Relaxed structures: YOI on ZrS2

In the stack, the two sheets are strained by up to about 3% to share a cell.

The stack (I24O24S30Y24Zr15), relaxed in r2SCAN+rVV10:
117
Lattice="11.0604 0 0 -5.5302 16.2819 0 0 0 26.4044" pbc="T T F"
S 1.843 1.093 7.026
S 5.523 1.095 7.022
S 9.222 1.097 7.021
S 0.002 4.349 7.023
S 3.684 4.348 7.023
S 7.372 4.356 7.022
S -1.844 7.61 7.025
S 1.843 7.602 7.02
S 5.529 7.608 7.024
S -3.687 10.866 7.028
S -0.005 10.862 7.022
S 3.689 10.86 7.02
S -1.848 14.12 7.027
S 1.842 14.119 7.017
S 5.535 14.12 7.025
Zr 0 0.001 8.447
Zr 3.687 0.001 8.449
Zr 7.373 0 8.432
Zr 1.843 3.256 8.449
Zr 5.53 3.258 8.442
Zr 9.217 3.259 8.44
Zr 0 6.512 8.445
Zr 3.687 6.511 8.445
Zr 7.373 6.514 8.443
Zr -1.843 9.769 8.448
Zr 1.843 9.764 8.437
Zr 5.53 9.769 8.447
Zr 0 13.024 8.44
Zr 3.687 13.023 8.436
Zr -3.687 13.027 8.452
S 7.374 2.169 9.845
S 1.845 11.926 9.842
S 3.679 15.187 9.847
S -0.005 2.162 9.869
S 3.689 2.161 9.873
S 1.844 5.412 9.868
S 5.531 5.421 9.864
S 9.215 5.424 9.861
S 0.005 8.671 9.863
S 3.682 8.669 9.86
S 7.373 8.682 9.869
S -1.84 11.934 9.873
S 5.524 11.932 9.869
S -3.688 15.189 9.879
S 0.009 15.188 9.855
I 1.695 1.525 13.383
I 7.22 1.513 13.409
I -1.067 4.232 13.388
I 4.451 4.237 13.385
I 7.223 6.946 13.384
I 1.692 6.967 13.384
I -1.079 9.674 13.389
I 4.464 9.678 13.393
I -3.835 12.382 13.387
I 1.689 12.393 13.414
I -1.086 15.093 13.399
I 4.471 15.093 13.407
Y 4.456 1.526 15.301
Y 9.99 1.527 15.302
Y 1.693 4.239 15.299
Y 7.223 4.241 15.301
Y -1.072 6.955 15.299
Y 4.458 6.954 15.299
Y 1.693 9.667 15.302
Y 7.223 9.669 15.3
Y -1.075 12.382 15.302
Y 4.46 12.381 15.303
Y -3.837 15.095 15.301
Y 1.692 15.095 15.305
O 0.311 0.171 16.409
O 3.075 0.17 16.409
O 5.84 0.17 16.41
O 8.607 0.17 16.41
O 0.311 2.884 16.408
O 3.075 2.884 16.408
O 5.84 2.884 16.407
O 8.606 2.884 16.408
O 0.311 5.597 16.406
O 3.076 5.597 16.406
O 5.841 5.597 16.407
O 8.606 5.597 16.407
O -2.455 8.31 16.407
O 0.31 8.31 16.408
O 3.076 8.31 16.407
O 5.841 8.31 16.407
O -2.455 11.024 16.409
O 0.31 11.024 16.408
O 3.076 11.024 16.409
O 5.842 11.024 16.409
O -2.455 13.738 16.41
O 0.309 13.738 16.41
O 3.076 13.738 16.411
O 5.842 13.738 16.41
Y 1.693 1.526 17.517
Y 7.223 1.527 17.515
Y -1.072 4.24 17.515
Y 4.458 4.24 17.516
Y 1.693 6.954 17.515
Y 7.223 6.955 17.515
Y -1.073 9.668 17.516
Y 4.458 9.668 17.516
Y -3.837 12.382 17.517
Y 1.693 12.381 17.516
Y -1.073 15.095 17.517
Y 4.459 15.095 17.516
I 4.458 1.527 19.426
I 9.988 1.527 19.426
I 1.692 4.241 19.426
I 7.223 4.241 19.426
I -1.073 6.954 19.426
I 4.458 6.954 19.426
I 1.692 9.668 19.426
I 7.223 9.668 19.426
I -1.073 12.381 19.427
I 4.457 12.381 19.427
I -3.838 15.095 19.427
I 1.692 15.095 19.427
